Relaxed structures from a DFT study of SiF2I adsorbed on Si-terminated Mo3Si(110)

They can include metastable forms and reference structures, such as a clean host or a free molecule. Learned potentials proposed many of the starting structures, and made any amorphous part.

A slab (F2IMo48Si25), relaxed in rev-vdW-DF2 with the first 32 atoms held:
76
Lattice="11.9807 0 0 -3.9936 11.2955 0 0 0 22.5" pbc="T T F"
Si 5.99 0 6
Si 9.984 1.412 6
Si 1.997 2.824 6
Si 5.99 4.236 6
Si -1.997 5.648 6
Si 1.997 7.06 6
Si 5.99 8.472 6
Si -1.997 9.884 6
Mo 0.499 0.706 6.865
Mo 3.494 0.706 6.865
Mo -0.499 3.53 6.865
Mo 8.486 3.53 6.865
Mo 4.493 6.354 6.865
Mo 7.488 6.354 6.865
Mo 0.499 9.178 6.865
Mo 3.494 9.178 6.865
Mo 7.987 0.706 7.729
Mo 5.99 2.118 7.729
Mo 3.994 3.53 7.729
Mo 1.997 4.942 7.729
Mo 0 6.354 7.729
Mo -1.997 7.766 7.729
Mo 7.987 9.178 7.729
Mo 5.99 10.589 7.729
Mo 1.498 2.118 8.594
Mo 10.483 2.118 8.594
Mo 6.489 4.942 8.594
Mo 9.485 4.942 8.594
Mo 2.496 7.766 8.594
Mo 5.491 7.766 8.594
Mo -1.498 10.589 8.594
Mo 1.498 10.589 8.594
Si 0.009 0.008 9.441
Si 3.986 1.401 9.432
Si 8.003 2.833 9.442
Si -0.015 4.227 9.44
Si 4.004 5.658 9.433
Si 7.983 7.054 9.444
Si -0.001 8.487 9.441
Si 3.99 9.873 9.438
Mo 9.454 0.611 10.32
Mo 6.556 0.793 10.316
Mo 5.435 3.445 10.317
Mo 2.557 3.619 10.317
Mo 1.431 6.269 10.313
Mo -1.466 6.454 10.321
Mo -2.577 9.108 10.322
Mo 6.567 9.244 10.298
Mo 3.987 7.756 11.149
Mo 2.001 0.718 11.156
Mo 0.008 2.127 11.164
Mo 9.985 3.525 11.167
Mo 7.985 4.936 11.168
Mo 5.993 6.352 11.161
Mo 1.994 9.179 11.155
Mo 0.004 10.601 11.153
Mo 4.451 2.058 12.106
Mo 7.544 2.171 12.116
Mo 0.459 4.891 12.115
Mo 3.54 5.008 12.1
Mo -0.448 7.856 12.089
Mo 4.429 10.51 12.077
Mo 8.391 7.64 12.209
Mo 7.574 10.693 12.229
Si 6.011 8.562 12.64
Si 6.034 0.064 12.687
Si 9.949 1.333 12.708
Si 2.043 2.89 12.69
Si 5.95 4.169 12.69
Si -1.935 5.711 12.688
Si 1.947 7.001 12.683
Si -2.03 9.823 12.673
Si 7.561 10.356 14.692
I 8.138 7.743 15.128
F 6.235 10.458 15.608
F -3.307 11.04 15.643

A slab (F2IMo48Si25), relaxed in rev-vdW-DF2 with the first 32 atoms held:
76
Lattice="11.9807 0 0 -3.9936 11.2955 0 0 0 22.5" pbc="T T F"
Si 5.99 0 6
Si 9.984 1.412 6
Si 1.997 2.824 6
Si 5.99 4.236 6
Si -1.997 5.648 6
Si 1.997 7.06 6
Si 5.99 8.472 6
Si -1.997 9.884 6
Mo 0.499 0.706 6.865
Mo 3.494 0.706 6.865
Mo -0.499 3.53 6.865
Mo 8.486 3.53 6.865
Mo 4.493 6.354 6.865
Mo 7.488 6.354 6.865
Mo 0.499 9.178 6.865
Mo 3.494 9.178 6.865
Mo 7.987 0.706 7.729
Mo 5.99 2.118 7.729
Mo 3.994 3.53 7.729
Mo 1.997 4.942 7.729
Mo 0 6.354 7.729
Mo -1.997 7.766 7.729
Mo 7.987 9.178 7.729
Mo 5.99 10.589 7.729
Mo 1.498 2.118 8.594
Mo 10.483 2.118 8.594
Mo 6.489 4.942 8.594
Mo 9.485 4.942 8.594
Mo 2.496 7.766 8.594
Mo 5.491 7.766 8.594
Mo -1.498 10.589 8.594
Mo 1.498 10.589 8.594
Si 0.009 0.015 9.442
Si 3.989 1.396 9.443
Si 7.999 2.837 9.442
Si -0.009 4.223 9.447
Si 4.004 5.655 9.432
Si 7.974 7.05 9.444
Si 0.003 8.484 9.432
Si 3.995 9.886 9.443
Mo 9.431 0.63 10.312
Mo 6.566 0.769 10.315
Mo 5.432 3.44 10.316
Mo 2.556 3.612 10.316
Mo 1.439 6.271 10.322
Mo -1.44 6.438 10.316
Mo -2.561 9.092 10.316
Mo 6.523 9.271 10.315
Mo 3.979 7.755 11.135
Mo 1.991 9.16 11.135
Mo 2.002 0.711 11.164
Mo 0 2.125 11.172
Mo 9.99 3.532 11.172
Mo 7.99 4.948 11.164
Mo 5.984 6.353 11.163
Mo 0.001 10.584 11.163
Mo 4.455 2.057 12.116
Mo 7.541 2.195 12.079
Mo 0.479 4.913 12.107
Mo 3.528 5.014 12.1
Mo 8.441 7.71 12.116
Mo -0.443 7.821 12.1
Mo 7.543 10.665 12.079
Mo 4.381 10.432 12.223
Si 6.03 0.063 12.683
Si 9.906 1.302 12.691
Si 2.047 2.894 12.692
Si 5.943 4.174 12.685
Si -1.948 5.718 12.692
Si 6.036 8.53 12.682
Si -2.039 9.819 12.685
Si 1.99 7.05 12.765
Si 4.191 10.16 14.702
I 2.657 8.005 15.351
F 5.448 9.772 15.644
F 3.417 11.222 15.646
